Relaxed surfaces of VHf2Si2 (P4/mbm)

Miller indices refer to the conventional cell with roughly a = 6.6 Å, c = 3.7 Å. A slab's termination, or an adsorbate's site, needn't be the most stable one. Unless it was free, the lattice is the bulk crystal's, which may come from another functional.

A (111) slab (32 Hf, 32 Si and 16 V atoms), relaxed in r2SCAN:
80
Lattice="9.3521 0 0 0 12.0087 0 0 0 26.7266" pbc="T T F"
Si 1.185 5.475 7.532
Si 3.491 5.475 7.532
Hf 7.014 2.056 8.128
Si 7.014 4.668 8.147
Hf 2.338 7.921 8.066
Si 2.338 10.647 8.1
Hf 5.341 6.62 8.987
Hf 8.687 6.62 8.987
Hf 0.673 0.585 9.061
Hf 4.003 0.585 9.061
V 4.733 3.743 9.063
V 9.295 3.743 9.063
V 0.076 9.759 9.12
V 4.6 9.76 9.12
Si 2.338 2.755 9.444
Si 7.014 8.806 9.428
Hf 7.014 11.477 9.973
Hf 2.338 5.391 10.06
Si 5.813 1.851 10.48
Si 8.215 1.851 10.48
Si 1.145 7.818 10.473
Si 3.531 7.818 10.473
Hf 7.014 4.306 10.875
Hf 2.338 10.302 10.881
Si 7.014 6.948 11.144
Si 2.338 0.935 11.164
Hf 0.725 3.007 11.907
Hf 3.951 3.007 11.907
V 0.001 6.014 11.896
V 4.675 6.014 11.897
Hf 5.389 9.033 11.879
Hf 8.639 9.033 11.879
V 0.004 12 11.861
V 4.672 12 11.861
Si 2.338 5.114 12.648
Si 7.014 11.141 12.584
Hf 7.014 1.747 12.939
Hf 2.338 7.738 12.951
Si 5.813 4.183 13.361
Si 8.216 4.183 13.361
Si 1.136 10.181 13.365
Si 3.54 10.181 13.365
Hf 2.338 0.608 13.787
Hf 7.014 6.626 13.776
Si 2.338 3.223 14.142
Si 7.014 9.25 14.078
Hf 0.713 5.331 14.847
Hf 3.963 5.331 14.847
V -0.001 8.35 14.83
V 4.677 8.35 14.83
Hf 5.401 11.357 14.819
Hf 8.627 11.357 14.819
V 4.68 2.364 14.866
V 9.348 2.364 14.866
Si 7.014 1.421 15.563
Si 2.338 7.416 15.583
Hf 7.014 4.062 15.846
Hf 2.338 10.058 15.852
Si 1.137 0.504 16.247
Si 3.539 0.504 16.247
Si 5.821 6.546 16.254
Si 8.208 6.546 16.254
Hf 7.014 8.973 16.667
Hf 2.338 2.887 16.753
Si 2.338 5.558 17.299
Si 7.014 11.609 17.283
V 4.752 4.605 17.606
V 9.277 4.604 17.606
Hf 5.349 1.77 17.666
Hf 8.679 1.77 17.666
Hf 0.665 7.744 17.74
Hf 4.011 7.744 17.74
V 0.057 10.621 17.663
V 4.619 10.621 17.663
Hf 2.338 0.299 18.599
Si 7.014 3.717 18.627
Si 2.338 9.696 18.58
Hf 7.015 6.443 18.66
Si 5.861 8.889 19.194
Si 8.167 8.888 19.195

A (111) slab (16 Hf, 16 Si and 8 V atoms), relaxed in r2SCAN with the first 15 atoms held:
40
Lattice="7.6104 0 0 1.8641 7.3785 0 0 0 26.2803" pbc="T T F"
Si 5.475 1.3 11.186
V 0 0 11.897
Hf 2.8 1.291 11.897
V 4.737 3.689 11.897
Hf 6.674 6.088 11.897
Si 4 6.078 12.609
Hf 1.933 4.469 12.917
Si 0.741 2.019 13.363
Si 6.876 3.913 13.363
Hf 5.683 1.462 13.81
Si 5.481 7.232 14.118
V 2.879 2.242 14.829
Hf 4.816 4.641 14.829
V 7.616 5.931 14.829
Hf 2.806 7.222 14.829
Si 4.432 4.952 7.518
Si 3.014 6.773 7.518
Hf 1.8 4.365 8.041
Si 7.288 2.712 8.131
Hf 6.737 0.18 8.987
Hf 4.698 2.799 8.987
V 1.754 1.424 9.05
V 6.548 5.042 9.05
Si 4.016 0.165 9.458
Hf 3.79 5.915 10.041
Si 2.605 3.469 10.442
Si 8.739 5.365 10.442
Hf 7.536 2.905 10.872
Si 2.175 4.657 15.547
Hf 7.702 3.035 15.851
Si 6.485 0.573 16.238
Si 5.017 2.458 16.238
Hf 3.875 0.054 16.741
Si 3.633 5.793 17.289
V 1.026 0.903 17.602
V 5.864 4.462 17.602
Hf 2.927 3.13 17.657
Hf 8.489 5.761 17.657
Hf 5.911 1.64 18.581
Si 8.001 3.268 18.615

A (100) slab (32 Hf, 32 Si and 16 V atoms), relaxed in r2SCAN:
80
Lattice="7.5211 0 0 0 13.2327 0 0 0 28.2327" pbc="T T F"
V 0 3.219 7.653
V 3.761 3.219 7.653
Si 0 5.765 8.246
Si 3.761 5.765 8.246
Si 0 12.547 8.327
Si 3.761 12.547 8.327
Hf 1.88 1.109 8.717
Hf 5.641 1.109 8.717
Hf 1.88 7.521 8.807
Hf 5.641 7.521 8.807
Hf 1.88 4.421 9.623
Hf 5.641 4.421 9.623
Hf 1.88 11.169 9.613
Hf 5.641 11.169 9.613
Si 0 9.059 9.881
Si 3.761 9.059 9.881
Si 0 2.397 10.043
Si 3.761 2.397 10.043
V 0 6.603 10.811
V 3.761 6.603 10.811
V 0 13.23 10.852
V 3.761 13.23 10.852
Si 0 10.774 11.583
Si 3.761 10.774 11.583
Si 0 4.147 11.661
Si 3.761 4.147 11.661
Hf 1.88 8.791 11.935
Hf 5.641 8.791 11.935
Hf 1.88 2.163 11.998
Hf 5.641 2.163 11.998
Hf 1.88 12.059 12.94
Hf 5.641 12.059 12.94
Hf 1.88 5.446 12.973
Hf 5.641 5.446 12.973
Si 0 0.848 13.284
Si 3.761 0.848 13.284
Si 0 7.469 13.262
Si 3.761 7.469 13.262
V 0 9.916 14.077
V 3.761 9.916 14.077
V 0 3.31 14.155
V 3.761 3.31 14.155
Si 0 12.378 14.949
Si 3.761 12.378 14.949
Si 0 5.757 14.971
Si 3.761 5.757 14.971
Hf 1.88 1.167 15.293
Hf 5.641 1.167 15.293
Hf 1.88 7.78 15.259
Hf 5.641 7.78 15.259
Hf 1.88 11.063 16.235
Hf 5.641 11.063 16.235
Hf 1.88 4.434 16.298
Hf 5.641 4.434 16.298
Si 0 2.452 16.649
Si 3.761 2.452 16.649
Si 0 9.079 16.572
Si 3.761 9.079 16.572
V 0 6.623 17.421
V 3.761 6.623 17.421
V 0 13.228 17.381
V 3.761 13.228 17.381
Si 0 10.829 18.19
Si 3.761 10.829 18.19
Si 0 4.167 18.352
Si 3.761 4.167 18.352
Hf 1.88 2.057 18.62
Hf 5.641 2.057 18.62
Hf 1.88 8.805 18.61
Hf 5.641 8.805 18.61
Hf 1.88 5.705 19.426
Hf 5.641 5.705 19.426
Hf 1.88 12.117 19.516
Hf 5.641 12.117 19.516
Si 0 0.679 19.906
Si 3.761 0.679 19.906
Si 0 7.461 19.987
Si 3.761 7.461 19.987
V 0 10.007 20.58
V 3.761 10.007 20.58

A (210) slab (32 Hf, 32 Si and 16 V atoms), relaxed in r2SCAN with the first 32 atoms held:
80
Lattice="7.5211 0 0 -3.7605 14.7885 0 0 0 26.3869" pbc="T T F"
Hf -1.88 8.946 11.042
Hf 1.88 8.946 11.042
Si 0 10.691 11.624
Si 3.761 10.691 11.624
Si 0 7.013 11.667
Si 3.761 7.013 11.667
V 0 4.436 12.004
V 3.761 4.436 12.004
Si 0 1.858 12.342
Si 3.761 1.858 12.342
Si 0 12.969 12.384
Si 3.761 12.969 12.384
Hf -1.88 14.714 12.967
Hf 1.88 14.714 12.967
Hf 1.88 6.428 13.42
Hf 5.641 6.428 13.42
V 0 8.871 13.484
V 3.761 8.871 13.484
Hf -1.88 11.315 13.548
Hf 1.88 11.315 13.548
Hf 1.88 3.029 14.002
Hf 5.641 3.029 14.002
Si 0 1.096 14.627
Si 3.761 1.096 14.627
Si 0 4.774 14.584
Si 3.761 4.774 14.584
V 0 13.307 14.964
V 3.761 13.307 14.964
Si 0 7.051 15.344
Si 3.761 7.051 15.344
Si 0 10.73 15.302
Si 3.761 10.73 15.302
Hf 1.88 3.707 7.577
Hf 5.641 3.707 7.577
V 0 5.935 7.658
V 3.761 5.935 7.658
Hf -1.88 8.289 7.701
Hf 1.88 8.289 7.701
Hf -1.88 14.762 8.311
Hf 1.88 14.762 8.311
Si 0 1.871 8.549
Si 3.761 1.871 8.549
Si 0 12.909 8.554
Si 3.761 12.909 8.554
V 0 10.305 9.036
V 3.761 10.305 9.036
Si 0 4.102 9.443
Si 3.761 4.102 9.443
Si 0 7.767 9.388
Si 3.761 7.767 9.388
Hf 1.88 5.836 10.033
Hf 5.641 5.836 10.033
Hf -1.88 12.35 10.41
Hf 1.88 12.35 10.41
V 0 0.016 10.493
V 3.761 0.016 10.493
Hf 1.88 2.467 10.571
Hf 5.641 2.467 10.571
Hf -1.88 8.813 15.931
Hf 1.88 8.813 15.931
V 0 2.962 16.418
V 3.761 2.962 16.418
Hf 1.88 0.493 16.463
Hf 5.641 0.493 16.463
Hf 1.88 5.41 16.544
Hf 5.641 5.41 16.544
Hf -1.88 11.897 16.975
Hf 1.88 11.897 16.975
Si 0 9.965 17.62
Si 3.761 9.965 17.62
Si 0 13.682 17.554
Si 3.761 13.682 17.554
V 0 7.361 17.82
V 3.761 7.361 17.82
Si 0 1.134 18.376
Si 3.761 1.134 18.376
Si 0 4.804 18.382
Si 3.761 4.804 18.382
Hf 1.88 2.944 18.677
Hf 5.641 2.944 18.677

A (001) slab (24 Hf, 24 Si and 12 V atoms), relaxed in r2SCAN with the first 20 atoms held:
60
Lattice="9.3618 0 0 0 9.3521 0 0 0 24.4014" pbc="T T F"
Hf 7.021 0.702 11.261
Hf 0.713 2.338 11.261
Hf 3.968 2.338 11.261
Hf 7.021 3.974 11.261
Hf 2.34 5.378 11.261
Hf 5.393 7.014 11.261
Hf 8.649 7.014 11.261
Hf 2.34 8.65 11.261
V 0 0 13.141
V 4.681 0 13.141
Si 2.34 1.138 13.141
Si 5.817 2.338 13.141
Si 8.226 2.338 13.141
Si 2.34 3.538 13.141
V 0 4.676 13.141
V 4.681 4.676 13.141
Si 7.021 5.814 13.141
Si 1.136 7.014 13.141
Si 3.545 7.014 13.141
Si 7.021 8.215 13.141
Hf 7.021 0.741 7.572
Hf 0.706 2.338 7.582
Hf 3.975 2.338 7.582
Hf 7.021 3.935 7.572
Hf 2.34 5.417 7.572
Hf 5.387 7.014 7.582
Hf 8.656 7.014 7.582
Hf 2.34 8.611 7.572
V 0 0 9.405
V 4.681 0 9.405
Si 2.34 1.137 9.377
Si 5.819 2.338 9.396
Si 8.224 2.338 9.396
Si 2.34 3.539 9.377
V 0 4.676 9.405
V 4.681 4.676 9.405
Si 7.021 5.813 9.377
Si 1.138 7.014 9.396
Si 3.543 7.014 9.396
Si 7.021 8.215 9.377
Hf 7.021 0.683 15.029
Hf 0.703 2.338 15.034
Hf 3.978 2.338 15.034
Hf 7.021 3.993 15.029
Hf 2.34 5.359 15.029
Hf 5.384 7.014 15.034
Hf 8.659 7.014 15.034
Hf 2.34 8.669 15.029
V 0 0 16.717
V 4.681 0 16.717
V 0 4.676 16.717
V 4.681 4.676 16.717
Si 2.34 1.168 16.971
Si 5.858 2.338 16.966
Si 8.185 2.338 16.966
Si 2.34 3.508 16.971
Si 7.021 5.844 16.971
Si 1.177 7.014 16.966
Si 3.504 7.014 16.966
Si 7.021 8.184 16.971

A (110) slab (24 Hf, 24 Si and 12 V atoms), relaxed in r2SCAN with the first 24 atoms held:
60
Lattice="7.5211 0 0 0 9.3521 0 0 0 29.0426" pbc="T T F"
Si 0 7.014 12.181
Si 3.761 7.014 12.181
Hf 1.88 2.338 12.604
Hf 5.641 2.338 12.604
V 0 0 13.317
V 3.761 0 13.317
V 0 4.676 13.317
V 3.761 4.676 13.317
Hf 1.88 7.014 14.03
Hf 5.641 7.014 14.03
Si 0 2.338 14.453
Si 3.761 2.338 14.453
Hf 1.88 0.702 15.657
Hf 5.641 0.702 15.657
Hf 1.88 3.974 15.657
Hf 5.641 3.974 15.657
Si 0 5.814 15.657
Si 3.761 5.814 15.657
Si 0 8.215 15.657
Si 3.761 8.215 15.657
Si 0 2.338 16.862
Si 3.761 2.338 16.862
Hf 1.88 7.014 17.285
Hf 5.641 7.014 17.285
Si 0 2.339 7.522
Hf 1.93 7.014 7.996
Hf 5.591 7.014 7.996
V 0 0.009 8.628
V 0 4.667 8.627
V 3.761 4.728 8.708
V 3.761 9.3 8.708
Hf 1.909 2.338 9.318
Hf 5.612 2.338 9.318
Si 0 7.014 9.725
Si 3.761 7.014 9.787
Si 0 1.145 10.962
Si 3.761 1.146 10.985
Si 0 3.531 10.962
Si 3.761 3.53 10.985
Hf 1.878 5.382 10.974
Hf 5.643 5.382 10.974
Hf 1.878 8.646 10.974
Hf 5.643 8.646 10.974
V 0 4.682 17.953
V 3.761 4.682 17.991
V 0 9.346 17.953
V 3.761 9.346 17.991
Hf 1.898 2.338 18.799
Hf 5.623 2.338 18.799
Si 0 7.014 19.123
Si 3.761 7.014 19.287
Si 0 1.164 20.318
Si 0 3.512 20.318
Hf 1.818 5.358 20.257
Hf 5.703 5.358 20.257
Hf 1.818 8.67 20.257
Hf 5.703 8.67 20.257
Si 3.761 1.129 20.401
Si 3.761 3.547 20.401
Si 0 7.014 21.492

A (101) slab (32 Hf, 32 Si and 16 V atoms), relaxed in r2SCAN with the first 30 atoms held:
80
Lattice="7.6104 0 0 0.0118 13.2327 0 0 0 27.9253" pbc="T T F"
Si 4.635 2.462 11.609
Si 4.64 9.079 11.609
Hf 1.1 5.463 11.761
Hf 1.106 12.079 11.761
Hf 1.967 2.162 12.255
Hf 1.973 8.778 12.255
Si 6.035 5.769 12.403
Si 6.041 12.386 12.403
V 6.773 3.312 12.824
V 6.779 9.929 12.824
Si 7.511 0.855 13.244
Si 7.517 7.472 13.244
Hf 3.969 4.463 13.392
Hf 3.975 11.079 13.392
Hf 4.836 1.162 13.887
Hf 4.842 7.778 13.887
Si 1.301 4.162 14.039
Si 1.307 10.779 14.039
V 2.036 0.005 14.458
V 2.042 6.621 14.458
Si 2.776 2.464 14.878
Si 2.782 9.08 14.878
Hf 6.852 5.464 15.03
Hf 6.858 12.081 15.03
Hf 0.108 2.163 15.525
Hf 0.114 8.78 15.525
Si 4.177 5.771 15.673
Si 4.183 12.387 15.673
V 4.915 3.314 16.093
V 4.921 9.93 16.093
Si 4.976 4.113 7.527
Si 4.982 10.73 7.527
V 5.591 6.592 8.182
V 5.597 13.208 8.182
Si 6.515 2.502 8.273
Si 6.521 9.118 8.273
Hf 2.99 5.432 8.578
Hf 2.996 12.048 8.578
Hf 3.865 2.151 9.046
Si 0.309 5.689 8.995
Hf 3.871 8.767 9.046
Si 0.315 12.305 8.995
V 0.971 3.307 9.679
V 0.977 9.923 9.679
Si 1.715 0.832 9.878
Si 1.721 7.448 9.878
Hf 5.832 4.452 10.162
Hf 5.838 11.068 10.162
Hf 6.676 1.17 10.596
Hf 6.682 7.787 10.596
Si 3.166 4.158 10.8
Si 3.172 10.775 10.8
V 3.892 0.007 11.16
V 3.898 6.623 11.16
Si 5.663 0.849 16.523
Si 5.669 7.465 16.523
Hf 2.107 4.489 16.674
Hf 2.113 11.105 16.674
Hf 2.975 1.147 17.157
Hf 2.981 7.763 17.157
Si 7.036 4.158 17.268
Si 7.042 10.775 17.268
V 0.23 6.603 17.703
V 0.236 13.219 17.703
Si 0.895 2.466 18.08
Si 0.901 9.082 18.08
Hf 5.054 5.49 18.348
Hf 5.06 12.106 18.348
Hf 5.886 2.178 18.775
Hf 5.892 8.794 18.775
Si 2.414 5.77 19.05
Si 2.42 12.386 19.05
V 3.055 3.282 19.159
V 3.061 9.898 19.159
Hf 0.214 4.505 19.751
Hf 0.22 11.121 19.751
Si 3.757 0.95 19.88
Si 3.763 7.566 19.88
Hf 1.04 1.097 20.206
Hf 1.046 7.714 20.206
